Relaxed structures from a DFT study of an O vacancy near the interface of amorphous HfO2 on amorphous InGa3Zn2O8

They can include metastable forms and reference structures, such as a clean host or a free molecule. Learned potentials proposed many of the starting structures, and made any amorphous part.

A periodic cell (Ga30Hf40In10O159Zn20), relaxed in r2SCAN:
259
Lattice="11 0 0 0 11 0 0 0 25.96" pbc="T T T"
O 6.132 8.435 0.055
Ga 1.039 4.913 0.17
O 0.656 1.339 0.412
Ga 1.738 9.352 0.52
O 4.271 10.948 0.661
O 4.36 5.721 0.818
O 9.838 5.976 0.835
O 0.322 8.161 0.842
O 3.356 8.431 0.906
Zn 4.788 1.829 1.008
In 9.837 2.482 1.138
O 7.69 10.012 1.217
Zn 7.335 0.874 1.649
O 7.077 5.835 1.736
Zn 6.999 7.975 1.774
In 9.757 9.752 1.795
Ga 0.589 6.559 1.933
Zn 5.645 4.535 2.048
O 1.088 10.346 1.966
Ga 1.433 1.258 2.149
Ga 4.472 9.7 2.054
O 6.2 2.587 2.166
O 3.223 1.852 2.263
O 0.68 3.012 2.435
O 8.829 7.863 2.432
O 9.374 0.826 2.458
Ga 8.853 5.646 2.486
In 3.47 6.699 2.523
O 8.906 3.735 2.55
O 5.213 8.025 2.865
O 1.683 7.667 3.029
O 5.768 10.966 2.974
Zn 2.942 3.308 3.447
O 10.65 5.78 3.352
O 4.223 4.85 3.483
O 3.346 9.978 3.522
Zn 7.557 2.89 3.591
Ga 1.469 9.503 3.689
Zn 4.088 0.763 3.8
Ga 0.191 4.098 3.853
O 10.371 9.595 3.965
O 1.203 0.749 4.091
O 8.292 5.984 4.341
In 10.113 0.778 4.469
In 9.058 7.946 4.508
Ga 6.764 10.624 4.459
O 1.875 4.357 4.715
Ga 5.434 7.884 4.726
O 7.078 8.869 4.784
O 8.044 0.922 4.939
O 3.472 6.966 4.894
O 10.276 2.974 5.01
O 3.628 2.059 5.13
O 6.631 3.522 5.108
Ga 3.479 5.162 5.279
Ga 7.231 5.168 5.542
O 1.592 9.264 5.569
O 5.874 6.392 5.69
O 5.807 0.286 5.918
In 1.882 1.215 6.026
Zn 5.061 2.891 6.14
Ga 2.775 8.065 6.183
O 4.596 8.679 6.39
O 9.735 7.892 6.47
O 10.811 0.315 6.555
Ga 7.449 1.119 6.741
Zn 0.001 9.314 6.684
Ga 10.46 3.402 6.777
O 4.097 4.509 6.887
Ga 4.773 10.376 7.117
O 1.059 2.635 7.319
O 10.532 5.136 7.318
O 7.917 5.194 7.285
O 3.044 0.003 7.365
Zn 5.691 7.184 7.41
O 9.085 2.322 7.541
O 6.295 2.316 7.561
Ga 9.124 6.603 7.629
O 2.06 7.404 7.733
O 8.303 10.759 7.763
Ga 9.909 0.647 8.189
O 7.413 7.64 8.236
Zn 0.932 5.869 8.305
O 5.801 10.422 8.611
In 7.694 3.596 8.666
O 0.421 9.79 8.651
Ga 4.214 4.646 8.825
O 4.567 6.636 8.892
Ga 7.459 9.418 8.852
Ga 2.211 10.326 8.891
Zn 1.768 2.652 9.028
Zn 5.47 1.524 9.183
O 3.773 2.845 9.161
O 10.216 6.895 9.219
Ga 2.873 7.377 9.47
O 6.022 4.599 9.626
O 2.384 5.45 9.618
O 3.487 9.172 9.556
O 1.957 0.762 9.962
O 9.917 0.998 10.022
Ga 10.734 8.685 10.015
O 7.191 2.03 10.064
O 8.955 9.326 10.12
In 6.336 6.636 10.198
O 8.871 4.154 10.435
O 6.433 8.832 10.482
O 1.361 7.834 10.611
Ga 9.565 5.862 10.682
Ga 4.873 9.883 10.686
O 4.851 0.703 10.798
O 1.14 3.129 10.768
Ga 8.317 0.921 11.008
Zn 0.494 0.438 11.135
In 3.311 1.985 11.219
O 8.161 6.857 11.188
Ga 1.85 4.787 11.438
Zn 7.205 3.466 11.522
O 3.555 4.015 11.696
O 10.979 5.312 11.697
Ga 7.965 8.799 11.689
O 5.074 6.684 11.864
O 0.084 9.594 11.856
In 10.26 3.142 12.025
O 7.709 10.67 12.207
O 4.511 9.36 12.392
O 8.334 2.101 12.49
Ga 4.742 5.061 12.534
Ga 1.136 8.03 12.502
O 10.957 1.279 12.804
O 2.111 6.31 12.833
O 2.782 0.917 12.921
O 6.255 4.134 12.97
Zn 5.694 8.053 13.193
O 1.281 3.706 13.332
O 10.586 7.394 13.412
O 7.598 8.235 13.384
Zn 10.361 10.406 13.462
Zn 3.449 10.21 13.637
O 9.705 4.186 13.825
Hf 0.247 5.508 13.885
Hf 7.403 0.803 14.082
Hf 1.533 1.916 14.106
O 2.099 8.609 14.066
O 4.31 5.234 14.381
Zn 8.915 7.428 14.543
O 5.706 2.02 14.696
Hf 3.176 6.911 14.718
O 8.917 10.673 14.73
Hf 5.766 4.013 15.04
O 4.916 7.933 14.966
O 0.541 10.823 15.047
O 6.117 10.608 15.248
O 8.437 2.127 15.34
O 1.661 5.653 15.379
O 2.993 2.404 15.501
O 3.295 10.558 15.529
O 7.356 5.051 15.597
O 10.079 5.935 15.629
O 0.338 2.237 15.739
Hf 9.156 4.06 15.835
Hf 9.926 0.848 16.105
Hf 4.592 0.975 16.111
O 7.942 7.844 16.169
Hf 1.555 9.459 16.152
Hf 6.163 8.858 16.412
O 2.692 7.67 16.603
O 10.986 8.104 16.7
O 5.406 3.958 17.017
O 10.96 4.122 17.094
Hf 0.688 6.206 17.096
Hf 1.816 2.988 17.154
O 10.131 10.379 17.491
O 5.961 1.228 17.587
O 5.474 7.203 17.558
O 8.441 4.28 17.745
Hf 9.133 8.486 17.741
Hf 6.854 5.644 17.794
O 9.513 1.838 17.881
O 3.502 1.874 17.886
O 4.933 9.742 17.878
O 7.499 9.706 17.863
O 2.151 10.074 17.896
O 2.188 4.821 18.021
Hf 3.678 8.096 18.435
O 1.048 1.755 18.542
O 8.232 6.852 18.706
Hf 5.284 2.852 18.788
Hf 10.047 3.653 18.929
O 10.744 5.769 18.927
O 1.646 7.516 18.988
Hf 10.073 0.417 19.246
Hf 6.407 10.944 19.176
Hf 2.693 0.487 19.31
O 6.066 4.787 19.407
O 10.124 8.436 19.543
O 3.827 6.459 19.663
O 6.924 2.121 19.792
Hf 1.776 5.62 19.927
O 4.647 0.931 19.977
O 3.277 9.432 20.084
O 8.346 10.814 20.092
O 0.777 10.791 20.181
O 0.744 3.882 20.32
O 8.878 4.537 20.332
O 4.188 3.427 20.421
O 9.875 2.074 20.456
Hf 9.453 6.511 20.48
Hf 0.957 8.776 20.511
O 6.113 9.707 20.827
O 2.388 1.567 21.129
Hf 4.732 5.309 21.153
Hf 7.603 3.249 21.309
O 0.393 6.788 21.282
O 8.04 7.678 21.348
Hf 0.585 2.256 21.52
O 2.654 5.584 21.743
Hf 8.044 9.636 21.767
Hf 4.388 9.035 21.869
O 10.239 9.464 21.906
Hf 4.236 1.987 21.993
O 6.627 4.907 21.983
O 5.245 7.146 22.02
O 2.292 8.43 22.111
O 6.243 2.141 22.519
O 4.306 10.948 22.536
O 9.113 5.762 22.603
O 8.738 2.764 22.924
O 4.249 3.946 22.888
Hf 7.16 6.703 22.963
O 0.548 3.449 23.113
Hf 1.616 6.775 23.072
O 0.412 0.938 23.235
O 6.917 8.799 23.347
O 8.608 10.725 23.447
Hf 10.628 10.155 23.709
Hf 9.74 4.31 23.834
O 3.189 1.692 24.001
O 0.379 8.252 23.968
O 4.176 8.896 24.028
Hf 7.138 2.244 24.436
O 3.051 6.307 24.419
O 0.257 5.813 24.47
O 5.74 5.962 24.541
Hf 3.932 10.849 24.568
Hf 1.297 2.154 24.683
O 6.114 0.338 24.753
Hf 4.179 4.452 24.763
O 8.231 7.035 24.752
O 8.018 4.088 24.916
O 1.917 10.35 24.964
Hf 7.443 9.857 25.075
Hf 10.1 7.369 25.315
O 5.445 3.005 25.443
Hf 4.526 7.443 25.377
O 9.567 9.466 25.435
O 10.751 3.556 25.546
O 2.392 3.778 25.469
Zn 7.314 5.606 25.823
O 8.285 1.494 25.916

A periodic cell (Ga30Hf40In10O159Zn20), relaxed in r2SCAN:
259
Lattice="11 0 0 0 11 0 0 0 25.96" pbc="T T T"
Ga 1.075 4.946 0.138
O 0.662 1.274 0.355
Ga 1.603 9.252 0.419
O 9.415 5.881 0.504
O 5.702 8.709 0.466
O 4.092 10.99 0.62
O 4.295 5.684 0.829
O 0.198 7.998 0.753
O 3.159 8.323 0.866
Zn 4.749 1.805 1.002
In 9.798 2.379 1.127
O 7.762 9.889 1.173
Zn 7.323 0.755 1.645
O 6.974 5.806 1.805
Zn 6.971 7.93 1.782
In 9.778 9.651 1.77
Ga 0.662 6.554 1.893
Ga 4.543 9.6 1.853
O 1.006 10.243 1.895
Ga 1.425 1.163 2.089
O 6.167 2.553 2.15
Zn 5.577 4.48 2.087
O 3.179 1.829 2.245
O 9.322 0.756 2.447
O 0.621 2.879 2.426
Ga 8.801 5.634 2.419
O 8.814 7.737 2.421
O 8.908 3.701 2.526
In 3.484 6.669 2.593
O 5.179 7.926 2.941
O 5.81 10.907 2.889
O 1.664 7.611 3.049
O 10.61 5.706 3.154
O 3.369 9.923 3.346
Zn 2.846 3.241 3.447
O 4.138 4.775 3.501
Zn 7.539 2.858 3.552
Ga 1.508 9.482 3.641
Zn 4.077 0.687 3.704
Ga 0.071 4.023 3.764
O 10.343 9.527 3.947
O 1.201 0.624 4.039
In 10.098 0.709 4.437
O 8.366 5.895 4.366
Ga 6.755 10.588 4.421
In 9.046 7.889 4.499
O 1.755 4.291 4.689
Ga 5.457 7.842 4.751
O 7.092 8.839 4.774
O 8.034 0.877 4.922
O 3.415 6.867 4.947
O 10.229 2.91 4.984
O 3.615 1.978 5.079
O 6.62 3.483 5.083
Ga 3.358 5.069 5.29
Ga 7.241 5.118 5.532
O 1.624 9.247 5.533
O 5.901 6.355 5.703
O 5.795 0.242 5.884
In 1.877 1.132 5.984
Zn 5.045 2.838 6.091
Ga 2.762 8.019 6.188
O 4.59 8.633 6.377
O 10.803 0.265 6.518
O 9.748 7.846 6.46
Zn 0.012 9.272 6.64
Ga 7.444 1.079 6.715
Ga 10.473 3.354 6.741
O 4.054 4.436 6.874
Ga 4.771 10.337 7.093
O 1.062 2.565 7.285
O 10.542 5.082 7.313
O 7.92 5.155 7.283
Zn 5.694 7.14 7.413
O 3.045 10.964 7.354
O 6.29 2.278 7.537
O 9.091 2.282 7.523
Ga 9.134 6.556 7.615
O 2.032 7.395 7.745
O 8.298 10.724 7.75
Ga 9.913 0.604 8.166
O 7.415 7.606 8.242
Zn 0.923 5.837 8.312
In 7.705 3.557 8.649
O 0.41 9.779 8.63
O 5.795 10.386 8.591
Ga 4.218 4.617 8.812
Ga 7.46 9.389 8.841
O 4.56 6.6 8.886
Ga 2.207 10.3 8.882
Zn 1.759 2.624 9.001
Zn 5.47 1.496 9.162
O 3.769 2.826 9.163
O 10.219 6.866 9.206
Ga 2.864 7.353 9.471
O 3.482 9.143 9.549
O 6.032 4.574 9.618
O 2.376 5.439 9.626
O 1.958 0.74 9.949
O 9.912 0.976 10.001
Ga 10.734 8.669 9.997
O 7.184 2.016 10.06
O 8.963 9.302 10.113
In 6.346 6.616 10.191
O 8.874 4.142 10.431
O 6.44 8.823 10.479
O 1.347 7.833 10.613
O 1.145 3.114 10.747
Ga 9.566 5.852 10.677
Ga 4.871 9.864 10.664
O 4.847 0.684 10.78
Ga 8.325 0.925 11.004
Zn 0.487 0.444 11.117
In 3.309 1.978 11.198
O 8.165 6.846 11.193
Ga 1.853 4.764 11.438
Zn 7.191 3.476 11.497
O 3.566 4.008 11.701
O 10.982 5.306 11.698
Ga 7.973 8.801 11.684
O 5.082 6.672 11.857
O 0.091 9.607 11.873
In 10.254 3.162 12.038
O 7.741 10.675 12.215
O 4.496 9.342 12.37
O 8.329 2.119 12.487
Ga 4.744 5.057 12.545
Ga 1.138 8.046 12.505
O 10.96 1.299 12.786
O 2.125 6.329 12.839
O 2.788 0.94 12.917
O 6.28 4.152 12.974
Zn 5.694 8.051 13.172
O 1.294 3.718 13.307
O 10.592 7.389 13.409
O 7.595 8.24 13.375
Zn 10.377 10.448 13.465
Zn 3.471 10.236 13.61
O 9.716 4.212 13.857
Hf 0.273 5.514 13.888
Hf 7.423 0.847 14.086
Hf 1.531 1.924 14.107
O 2.099 8.633 14.075
O 4.353 5.256 14.4
Zn 8.925 7.428 14.513
O 5.712 2.065 14.731
Hf 3.195 6.934 14.717
O 8.951 10.731 14.741
Hf 5.839 4.057 15.044
O 4.933 7.96 14.96
O 0.594 10.934 15.055
O 6.134 10.65 15.223
O 8.425 2.178 15.359
O 1.701 5.648 15.377
O 2.967 2.387 15.522
O 3.336 10.573 15.502
O 7.424 5.088 15.624
O 0.275 2.381 15.687
O 10.138 5.951 15.655
Hf 9.234 4.078 15.888
Hf 9.948 0.931 16.105
Hf 4.612 0.996 16.134
O 7.977 7.91 16.13
Hf 1.601 9.521 16.137
Hf 6.186 8.911 16.382
O 2.701 7.692 16.604
O 0.025 8.168 16.657
O 5.466 4.069 17.045
Hf 0.752 6.273 17.078
Hf 1.837 3.044 17.161
O 0.005 4.162 17.172
O 10.202 10.459 17.475
O 6.012 1.315 17.579
O 5.508 7.279 17.568
Hf 9.178 8.601 17.654
O 8.483 4.384 17.814
Hf 6.848 5.692 17.784
O 4.967 9.837 17.821
O 7.547 9.811 17.79
O 9.547 1.922 17.89
O 3.555 1.953 17.903
O 2.247 10.095 17.883
O 2.246 4.885 18.017
Hf 3.703 8.18 18.445
O 1.092 1.739 18.479
O 8.242 6.983 18.661
Hf 5.341 2.915 18.804
O 10.787 5.851 18.889
Hf 10.062 3.738 18.99
O 1.681 7.591 19.005
Hf 6.474 0.018 19.148
Hf 10.154 0.489 19.241
Hf 2.754 0.53 19.308
O 6.141 4.861 19.456
O 10.15 8.543 19.484
O 3.87 6.526 19.681
O 6.989 2.227 19.807
Hf 1.821 5.691 19.915
O 4.715 0.986 19.976
O 3.346 9.492 20.099
O 0.86 10.833 20.145
O 8.404 10.878 20.067
O 0.802 3.934 20.273
Hf 9.48 6.695 20.286
O 4.261 3.476 20.448
O 9.944 2.137 20.462
O 9.005 4.697 20.526
Hf 1.008 8.843 20.561
O 6.177 9.691 20.705
O 2.421 1.645 21.109
Hf 4.767 5.36 21.181
O 0.372 6.821 21.272
Hf 7.597 3.386 21.36
O 8.21 7.67 21.532
Hf 0.625 2.356 21.551
O 2.67 5.598 21.733
Hf 8.102 9.678 21.724
Hf 4.499 9.093 21.884
O 10.331 9.556 21.854
Hf 4.257 2.032 22.009
O 6.688 5.046 22.071
O 5.223 7.168 22.075
O 2.328 8.445 22.117
O 6.267 2.191 22.523
O 4.356 10.991 22.525
O 4.285 3.996 22.921
O 8.73 2.892 22.95
Hf 1.608 6.77 23.069
Hf 7.057 6.912 23.12
O 0.437 0.994 23.204
O 0.53 3.513 23.156
O 6.707 9.008 23.173
O 8.649 10.679 23.43
O 8.979 6.077 23.528
Hf 10.747 10.162 23.716
O 0.3 8.191 23.88
O 3.169 1.69 23.978
O 4.173 8.895 24.047
Hf 9.709 4.303 24.066
O 3.064 6.312 24.412
Hf 7.082 2.195 24.466
O 0.341 5.791 24.517
Hf 3.92 10.845 24.557
Hf 1.302 2.175 24.677
O 5.806 6.044 24.666
O 6.063 0.31 24.779
Hf 4.19 4.475 24.814
O 1.812 10.254 24.855
O 7.867 7.763 24.992
O 7.978 3.918 25.115
Hf 9.886 7.34 25.14
Hf 7.538 9.864 25.056
O 5.399 2.974 25.438
Hf 4.446 7.464 25.433
O 9.706 9.565 25.424
O 2.411 3.78 25.482
O 10.777 3.525 25.629
O 8.268 1.323 25.879
Zn 7.391 5.554 25.901

A periodic cell (Ga30Hf40In10O159Zn20, charge +1, net moment 1 μB), relaxed in r2SCAN:
259
Lattice="11 0 0 0 11 0 0 0 25.96" pbc="T T T"
O 8.164 1.248 -0.002
Ga 0.825 4.865 0.184
O 5.734 8.78 0.315
O 0.641 1.239 0.356
Ga 1.678 9.282 0.417
O 0.49 7.87 0.549
O 4.107 0.011 0.622
O 4.296 5.724 0.814
O 9.963 5.775 0.751
O 3.233 8.35 0.896
Zn 4.732 1.84 0.998
In 9.718 2.377 1.116
O 7.794 9.705 1.305
Zn 7.025 7.893 1.629
Zn 7.327 0.622 1.669
O 7.153 5.919 1.728
Ga 4.565 9.593 1.824
In 9.845 9.788 1.79
O 1.003 10.24 1.896
Zn 5.595 4.666 2.033
Ga 1.406 1.238 2.087
Ga 0.129 6.92 2.14
O 3.156 1.86 2.246
O 5.92 2.747 2.223
O 0.517 2.899 2.356
O 9.395 7.739 2.418
O 9.289 0.768 2.455
O 8.695 3.594 2.482
Ga 8.844 5.433 2.538
In 3.327 6.74 2.541
O 5.17 7.926 2.841
O 5.853 10.97 2.865
O 1.521 7.707 3.087
O 10.637 5.558 3.309
O 3.402 9.927 3.344
Zn 3.192 3.272 3.485
O 4.224 4.946 3.497
Zn 7.339 2.788 3.556
Zn 4.081 0.689 3.682
Ga 1.522 9.58 3.679
Ga 0.339 3.972 3.835
O 1.218 0.674 4.019
O 10.306 9.665 4.054
O 8.256 6.014 4.294
Ga 6.775 10.614 4.421
In 10.094 0.797 4.467
In 9.057 7.967 4.504
O 1.964 4.252 4.691
Ga 5.414 7.863 4.668
O 7.087 8.842 4.652
O 8.011 0.96 4.898
O 3.382 6.979 4.887
O 10.343 2.928 4.996
O 3.687 1.964 5.083
O 6.594 3.537 5.121
Ga 3.5 5.193 5.292
Ga 7.215 5.177 5.519
O 1.647 9.349 5.559
O 5.837 6.388 5.67
O 5.83 0.239 5.886
In 1.899 1.189 5.984
Zn 5.041 2.876 6.151
Ga 2.769 8.095 6.192
O 4.606 8.678 6.349
O 9.767 7.878 6.447
O 10.828 0.34 6.535
Zn 10.996 9.345 6.617
Ga 7.448 1.11 6.716
Ga 10.491 3.385 6.764
O 4.085 4.495 6.886
Ga 4.781 10.37 7.1
O 1.105 2.632 7.284
O 10.552 5.123 7.302
O 7.927 5.203 7.25
O 3.067 0.023 7.359
Zn 5.698 7.203 7.389
O 6.299 2.298 7.547
O 9.099 2.325 7.519
Ga 9.144 6.597 7.61
O 2.054 7.42 7.729
O 8.322 10.753 7.721
Ga 9.922 0.644 8.175
O 7.425 7.65 8.205
Zn 0.94 5.869 8.3
In 7.707 3.6 8.639
O 0.419 9.812 8.621
O 5.817 10.427 8.587
Ga 4.225 4.658 8.826
Ga 7.472 9.425 8.828
O 4.576 6.645 8.873
Ga 2.214 10.339 8.873
Zn 1.781 2.655 9.007
Zn 5.479 1.528 9.176
O 3.789 2.857 9.16
O 10.229 6.899 9.198
Ga 2.88 7.388 9.462
O 3.495 9.181 9.527
O 6.042 4.611 9.612
O 2.395 5.468 9.617
O 1.967 0.77 9.952
O 9.918 1.01 10.005
Ga 10.744 8.698 9.986
O 7.196 2.051 10.054
O 8.967 9.339 10.096
In 6.349 6.65 10.181
O 8.88 4.17 10.416
O 6.443 8.846 10.463
O 1.362 7.858 10.6
O 1.15 3.144 10.745
Ga 9.574 5.877 10.665
Ga 4.876 9.889 10.662
O 4.861 0.708 10.788
Ga 8.325 0.951 11
Zn 0.494 0.457 11.114
In 3.321 1.996 11.203
O 8.174 6.877 11.169
Ga 1.86 4.792 11.433
Zn 7.21 3.499 11.499
O 3.57 4.026 11.695
O 10.982 5.327 11.693
Ga 7.975 8.827 11.663
O 5.085 6.689 11.848
O 0.091 9.618 11.857
In 10.262 3.173 12.021
O 7.734 10.696 12.203
O 4.492 9.355 12.361
O 8.338 2.134 12.485
Ga 4.756 5.073 12.53
Ga 1.143 8.059 12.492
O 10.967 1.31 12.783
O 2.123 6.339 12.829
O 2.799 0.95 12.92
O 6.288 4.169 12.974
Zn 5.694 8.069 13.165
O 1.291 3.733 13.304
O 10.597 7.409 13.406
O 7.592 8.263 13.351
Zn 10.381 10.453 13.454
Zn 3.473 10.242 13.611
O 9.713 4.213 13.85
Hf 0.26 5.525 13.878
Hf 7.424 0.84 14.076
Hf 1.534 1.942 14.092
O 2.105 8.638 14.066
O 4.341 5.255 14.386
Zn 8.928 7.469 14.484
O 5.718 2.063 14.704
Hf 3.19 6.929 14.701
O 8.949 10.727 14.729
O 4.924 7.963 14.949
Hf 5.818 4.052 15.03
O 0.584 10.909 15.046
O 6.134 10.647 15.237
O 8.432 2.175 15.353
O 1.687 5.652 15.366
O 2.98 2.407 15.506
O 3.346 10.573 15.511
O 7.394 5.086 15.638
O 10.118 5.957 15.648
O 0.303 2.342 15.697
Hf 9.206 4.089 15.87
Hf 9.945 0.918 16.101
Hf 4.607 1.015 16.105
O 7.963 7.932 16.093
Hf 1.595 9.506 16.114
Hf 6.167 8.895 16.383
O 2.697 7.676 16.593
O 0.021 8.161 16.648
O 5.45 4.013 17.04
Hf 1.821 3.029 17.147
O 10.977 4.142 17.149
Hf 0.733 6.26 17.064
O 5.487 7.22 17.538
O 10.162 10.438 17.47
O 5.975 1.251 17.593
Hf 9.157 8.579 17.628
O 8.461 4.345 17.816
Hf 6.817 5.643 17.784
O 7.521 9.771 17.819
O 3.53 1.93 17.889
O 9.524 1.886 17.895
O 4.961 9.75 17.894
O 2.216 10.079 17.871
O 2.222 4.867 18.006
Hf 3.684 8.125 18.424
O 1.075 1.745 18.491
O 8.222 6.948 18.626
Hf 5.308 2.863 18.797
O 10.765 5.812 18.877
Hf 10.044 3.696 18.97
O 1.653 7.552 18.986
Hf 10.078 0.44 19.247
Hf 6.418 10.947 19.177
Hf 2.707 0.512 19.28
O 6.126 4.804 19.466
O 10.125 8.518 19.471
O 3.85 6.494 19.679
O 6.95 2.162 19.808
Hf 1.782 5.652 19.9
O 4.67 0.944 19.971
O 3.269 9.45 20.091
O 0.807 10.818 20.137
O 8.351 10.822 20.104
Hf 9.45 6.66 20.249
O 0.774 3.896 20.271
O 4.235 3.446 20.448
O 9.892 2.103 20.456
O 8.984 4.657 20.538
Hf 0.974 8.817 20.525
O 6.146 9.663 20.811
O 2.402 1.597 21.106
Hf 4.735 5.335 21.178
Hf 7.561 3.333 21.322
O 0.34 6.791 21.251
Hf 0.602 2.288 21.51
O 8.183 7.612 21.52
O 2.64 5.58 21.721
Hf 4.38 9.055 21.85
O 10.281 9.547 21.843
Hf 8.094 9.625 21.77
Hf 4.225 2.007 22
O 6.659 4.997 22.065
O 5.224 7.164 22.057
O 2.266 8.423 22.117
O 6.226 2.17 22.536
O 4.315 10.958 22.509
O 8.67 2.815 22.937
O 4.231 3.983 22.919
Hf 1.576 6.73 23.046
O 0.527 3.454 23.108
Hf 7.051 6.808 23.102
O 0.412 0.947 23.194
O 6.86 8.849 23.35
O 8.645 10.636 23.487
O 8.956 6.031 23.584
Hf 10.708 10.129 23.712
O 0.207 8.139 23.813
Hf 9.709 4.22 23.946
O 3.179 1.68 23.993
O 4.149 8.879 24
O 3.059 6.316 24.385
Hf 7.045 2.167 24.468
O 0.332 5.718 24.478
Hf 3.95 10.828 24.545
O 5.771 6.009 24.636
Hf 1.289 2.114 24.666
O 6.086 0.255 24.75
Hf 4.088 4.448 24.809
O 1.833 10.252 24.837
O 8.033 3.896 25.147
Hf 7.526 9.766 25.12
Hf 9.979 7.282 25.176
O 7.939 7.551 25.298
O 5.389 2.978 25.398
Hf 4.45 7.453 25.391
O 10.685 3.4 25.531
O 2.31 3.778 25.505
O 9.716 9.504 25.482
Zn 7.364 5.545 25.808
